Relaxed crystal structures

ZnBe3Te4 (P-43m), relaxed in HSE06:
{"group": "P-43m", "cell": {"a": 5.765}, "sites": [["Zn", "1a", 0, 0, 0], ["Be", "3c", 0, 0.5, 0.5], ["Te", "4e", 0.2607, 0.2607, 0.2607]]}

ZnBe4Te5 (I-4m2), relaxed in HSE06:
{"group": "I-4m2", "cell": {"a": 4.047, "c": 28.854}, "sites": [["Zn", "2a", 0, 0, 0], ["Be", "4e", 0, 0, 0.6052], ["Be", "4e", 0, 0, 0.2018], ["Te", "4f", 0, 0.5, 0.0575], ["Te", "4f", 0, 0.5, 0.6535], ["Te", "2c", 0, 0.5, 0.25]]}

ZnBe4Te4Se (R3m), relaxed in HSE06:
{"group": "R3m", "cell": {"a": 3.994, "c": 48.891}, "sites": [["Zn", "3a", 0, 0, 0], ["Be", "3a", 0, 0, 0.2037], ["Be", "3a", 0, 0, 0.4041], ["Be", "3a", 0, 0, 0.6037], ["Be", "3a", 0, 0, 0.8039], ["Te", "3a", 0, 0, 0.0543], ["Te", "3a", 0, 0, 0.2535], ["Te", "3a", 0, 0, 0.454], ["Se", "3a", 0, 0, 0.6491], ["Te", "3a", 0, 0, 0.8538]]}

ZnBe4Te4S (R3m), relaxed in HSE06:
{"group": "R3m", "cell": {"a": 3.96, "c": 48.295}, "sites": [["Zn", "3a", 0, 0, 0], ["Be", "3a", 0, 0, 0.207], ["Be", "3a", 0, 0, 0.4054], ["Be", "3a", 0, 0, 0.6083], ["Be", "3a", 0, 0, 0.8062], ["Te", "3a", 0, 0, 0.0551], ["Te", "3a", 0, 0, 0.2573], ["Te", "3a", 0, 0, 0.4558], ["S", "3a", 0, 0, 0.6515], ["Te", "3a", 0, 0, 0.8566]]}

ZnBe4Te4Se (R3m), relaxed in HSE06:
{"group": "R3m", "cell": {"a": 3.995, "c": 97.652}, "sites": [["Zn", "3a", 0, 0, 0], ["Zn", "3a", 0, 0, 0.7006], ["Be", "3a", 0, 0, 0.1026], ["Be", "3a", 0, 0, 0.2022], ["Be", "3a", 0, 0, 0.3019], ["Be", "3a", 0, 0, 0.4027], ["Be", "3a", 0, 0, 0.5023], ["Be", "3a", 0, 0, 0.602], ["Be", "3a", 0, 0, 0.8025], ["Be", "3a", 0, 0, 0.9021], ["Se", "3a", 0, 0, 0.0252], ["Se", "3a", 0, 0, 0.3247], ["Te", "3a", 0, 0, 0.1275], ["Te", "3a", 0, 0, 0.2272], ["Te", "3a", 0, 0, 0.4276], ["Te", "3a", 0, 0, 0.5273], ["Te", "3a", 0, 0, 0.6269], ["Te", "3a", 0, 0, 0.7278], ["Te", "3a", 0, 0, 0.8274], ["Te", "3a", 0, 0, 0.927]]}

ZnBe4Te5 (I-4), relaxed in HSE06:
{"group": "I-4", "cell": {"a": 9.055, "c": 5.739}, "sites": [["Zn", "2a", 0, 0, 0], ["Be", "8g", 0.4005, 0.1962, 1.001], ["Te", "8g", 0.2103, 0.1064, 0.2678], ["Te", "2c", 0, 0.5, 0.25]]}
